Relaxed point defects in Zr15N16 (P-1)

Each is one defect in a periodic cell, named by the atoms that it adds and removes. Nearby atoms may have rearranged, and its site needn't be the most stable one. Unless it was free, the lattice is the bulk crystal's, which may come from another functional.

One interstitial Ne atom (N48NeZr45), relaxed in r2SCAN with the lattice free:
94
Lattice="5.6258 2.5037 -8.1943 3.7215 5.8579 8.187 7.4854 -8.3534 0.0006" pbc="T T T"
N 12.19 -5.417 -6.188
N 8.387 -1.228 -6.078
Zr 10.295 -2.069 -5.2
Zr 6.572 2.091 -5.15
N 9.398 -4.174 -5.122
N 5.624 0.005 -5.14
Zr 11.258 -4.994 -4.163
N 10.297 -7.088 -4.109
N 12.165 -2.909 -4.116
Zr 7.463 -0.83 -4.061
Zr 13.075 -0.825 -4.064
N 8.424 1.264 -4.115
N 9.323 -1.649 -3.103
Zr 4.664 0.439 -3.074
Zr 10.275 0.441 -3.076
N 5.611 2.524 -3.085
Zr 8.426 -3.755 -3.024
Zr 6.549 4.604 -3.042
N 8.486 3.75 -2.198
N 10.334 -4.595 -2.146
Zr 9.358 -6.601 -2.013
Zr 5.513 -2.519 -2.025
Zr 11.117 -2.51 -2.031
N 6.531 -0.406 -2.036
N 12.14 -0.397 -2.038
Zr 7.484 1.739 -2.026
Zr 9.258 5.853 -2.041
N 7.396 -3.298 -1.078
N 12.964 -3.275 -1.104
Zr 6.553 -5.356 -1.012
Zr 2.783 -1.315 -1.007
Zr 8.391 -1.312 -1.01
Zr 13.998 -1.292 -1.018
N 3.749 0.849 -1.037
N 9.362 0.854 -1.04
Zr 4.664 2.996 -1.022
Zr 10.306 2.996 -1.02
Zr 7.489 -8.33 -0.011
N 8.4 -6.291 -0.014
N 4.695 -2.036 -0.016
N 10.308 -2.021 -0.018
Zr 5.606 0.002 -0.019
Zr 11.221 0.017 -0.019
N 6.497 1.994 -0.016
N 12.135 2.055 -0.019
Ne 7.478 4.195 -0.02
N 8.461 6.394 -0.022
N 5.699 -5.03 1.048
Zr 6.542 -2.972 0.983
Zr 12.136 -2.962 0.983
N 1.86 -0.823 1.007
N 7.469 -0.827 1.004
N 13.08 -0.82 1.002
Zr 2.827 1.341 0.976
Zr 8.445 1.326 0.981
Zr 14.051 1.346 0.973
N 3.825 3.326 1.044
Zr 10.293 5.392 0.984
N 9.478 3.309 1.067
Zr 7.582 -5.808 1.995
Zr 3.738 -1.726 1.983
Zr 9.346 -1.722 1.982
N 4.691 0.426 1.996
N 10.302 0.431 2.001
Zr 5.699 2.534 2.003
Zr 11.325 2.544 1.994
Zr 7.474 6.649 1.988
N 8.368 -3.727 2.113
N 6.472 4.638 2.16
Zr 10.277 -4.568 2.993
Zr 6.559 -0.413 3.042
Zr 12.168 -0.407 3.039
Zr 8.408 3.783 3.004
N 5.609 -2.497 3.052
N 11.218 -2.491 3.053
N 1.893 1.681 3.063
N 7.505 1.681 3.064
Zr 3.759 0.856 4.023
Zr 9.367 0.859 4.027
N 8.408 -1.235 4.079
N 4.666 2.942 4.078
N 10.277 2.943 4.079
Zr 5.573 5.028 4.133
N 9.312 -4.151 5.093
Zr 10.258 -2.057 5.115
N 5.598 0.021 5.104
N 11.207 0.027 5.105
N 7.438 4.203 5.093
Zr 6.54 2.099 5.164
N 8.448 1.257 6.044
Zr 7.471 -0.748 6.176
N 4.641 5.458 6.16
N 5.506 2.558 7.112
N 9.348 -1.643 7.153
